Relaxed point defects in PbO2 (Pnma)

Each is one defect in a periodic cell, named by the atoms that it adds and removes. Nearby atoms may have rearranged, and its site needn't be the most stable one. Unless it was free, the lattice is the bulk crystal's, which may come from another functional.

One interstitial N atom (NO48Pb24), relaxed in r2SCAN with the lattice free:
73
Lattice="-8.1307 -0.0492 -5.8199 7.9366 -0.0113 -5.5378 -0.0242 -10.8011 -0.0563" pbc="T T T"
O -0.974 -2.945 -10.776
Pb 1.138 -9.936 -10.425
Pb 0.924 -6.333 -10.152
Pb -2.836 -2.782 -9.428
O 1.014 -0.944 -9.155
O 3.028 -9.881 -9.075
O 0.879 -8.203 -9.045
O 0.9 -4.451 -9.045
O 3.01 -2.755 -8.98
O 2.875 -6.31 -8.923
O -3.228 -8.181 -8.165
O -1.218 -10.046 -8.038
O -1.21 -6.304 -8
O -3.337 -4.629 -7.985
O -3.295 -0.937 -8.049
O -1.308 -2.772 -7.854
O 4.766 -4.521 -7.779
Pb 2.685 -8.117 -7.565
Pb 2.558 -0.922 -7.589
Pb 2.535 -4.54 -7.509
Pb -1.164 -8.182 -6.947
O -5.42 -10.045 -6.573
Pb -1.469 -4.575 -6.614
Pb -1.493 -0.946 -6.625
Pb 6.657 -4.519 -6.379
O -5.221 -2.749 -6.449
O 2.834 -9.968 -6.349
O 0.877 -8.135 -6.265
O -7.087 -7.92 -6.328
O -7.001 -4.832 -6.289
O 2.655 -2.712 -6.28
O -7.273 -1.059 -6.345
O -4.629 -6.694 -6.229
O 2.825 -6.314 -6.177
O 0.677 -4.644 -6.198
O 0.686 -0.805 -6.229
O -3.651 -8.446 -5.567
N -3.827 -7.236 -5.441
O -1.148 -9.68 -5.238
O -1.135 -6.553 -5.181
O 7.144 -9.808 -5.055
O 5.015 -8.126 -5.092
O -0.987 -2.701 -5.132
O 6.984 -6.296 -4.963
O -2.959 -4.474 -5.008
O -2.977 -0.91 -5.041
Pb 1.16 -9.933 -4.85
O 4.971 -4.497 -4.897
Pb -6.724 -2.753 -4.87
O 5.203 -0.952 -4.928
Pb 1.116 -6.339 -4.743
Pb 1.135 -2.693 -4.748
Pb 5.263 -9.915 -3.757
Pb -2.713 -10.003 -3.737
Pb 5.148 -6.334 -3.684
Pb -2.735 -2.697 -3.716
Pb -2.674 -6.138 -3.63
O 3.045 -9.934 -3.474
O 0.946 -8.182 -3.525
O 1.004 -4.487 -3.499
O 0.981 -0.896 -3.478
O 3.053 -2.683 -3.379
O 2.923 -6.352 -3.14
O -3.037 -8.054 -2.614
O -3.135 -0.951 -2.299
O -1.121 -9.933 -2.211
O -1.033 -6.239 -2.163
O -1.098 -2.765 -2.182
Pb 2.6 -8.257 -2.057
Pb 2.625 -4.412 -1.994
Pb 2.622 -0.949 -1.966
Pb -1.203 -8.093 -0.96
Pb -1.237 -0.954 -0.935
